Relaxed structures from a DFT study of WF6 adsorbed on Si0.5Ge0.5(100)-(2×1), with one H on each dimer atom

They can include metastable forms and reference structures, such as a clean host or a free molecule. Learned potentials proposed many of the starting structures, and made any amorphous part.

A slab (F6Ge28H24Si28W), relaxed in r2SCAN+rVV10 with the first 32 atoms held:
87
Lattice="11.0667 0 0 0 11.0667 0 0 0 32" pbc="T T F"
H 3.598 0.842 5.015
H 9.121 0.841 5.006
H 4.704 1.916 5.021
H 10.257 1.954 5.036
H 0.807 3.582 5.037
H 6.372 3.599 5.017
H 1.93 4.685 5.029
H 7.483 4.721 5.046
H 9.133 6.326 5.044
H 3.584 6.371 5
H 4.724 7.489 5.036
H 10.237 7.505 5.044
H 0.831 9.102 5.049
H 6.342 9.119 5.042
H 1.928 10.234 5.017
H 7.467 10.225 5.018
Ge 2.767 0 5.959
Ge 8.3 0 5.959
Si 0 2.767 5.959
Ge 5.533 2.767 5.959
Ge 2.767 5.533 5.959
Si 8.3 5.533 5.959
Si 0 8.3 5.959
Si 5.533 8.3 5.959
Si 1.383 1.383 7.343
Ge 6.917 1.383 7.343
Si 4.15 4.15 7.343
Ge 9.683 4.15 7.343
Si 1.383 6.917 7.343
Si 6.917 6.917 7.343
Ge 4.15 9.683 7.343
Ge 9.683 9.683 7.343
Si 2.725 2.807 8.675
Si 0.05 5.513 8.703
Ge 5.533 5.533 8.72
Ge 2.753 8.278 8.742
Si 8.258 8.305 8.689
Si 5.551 11.046 8.715
Ge 11.063 0.045 8.76
Ge 8.333 2.739 8.787
Ge 4.12 1.384 9.985
Ge 9.666 6.902 9.986
Si 1.367 4.127 10.134
Si 6.933 4.161 10.059
Si 1.393 9.701 10.056
Si 9.713 1.395 10.232
Ge 4.163 6.92 10.221
Ge 6.909 9.669 10.172
Ge 5.537 2.774 11.367
Si 8.28 5.543 11.351
Ge 11.049 8.328 11.367
Si 2.768 11.057 11.352
Si 0.035 2.762 11.578
Ge 2.729 5.492 11.613
Si 5.539 8.307 11.639
Ge 8.34 11.059 11.649
Si 1.459 1.286 12.817
Ge 9.631 4.237 12.844
Si 6.99 6.837 12.838
Si 4.081 9.776 12.832
Ge 6.827 1.439 12.946
Ge 4.225 4.076 12.946
Ge 1.286 6.986 12.925
Si 9.781 9.607 12.928
Si 4.984 0.457 14.111
Ge 3.253 2.18 14.144
Si 6.063 5.082 14.11
Si 10.527 6.043 14.131
Ge 8.8 7.77 14.12
Ge 2.27 8.873 14.122
Si 0.52 10.591 14.073
Ge 7.776 3.335 14.158
H 5.309 0.029 15.502
F 8.307 0.008 15.517
H 5.72 5.497 15.502
H 10.865 5.642 15.527
H 0.204 11.016 15.467
H 2.823 2.522 15.579
H 8.203 3.028 15.601
H 8.358 8.103 15.551
H 2.672 8.534 15.566
W 8.299 0.006 17.369
F 6.981 1.293 17.36
F 9.587 1.321 17.362
F 7.011 9.759 17.35
F 9.615 9.784 17.368
F 8.293 0.005 19.207
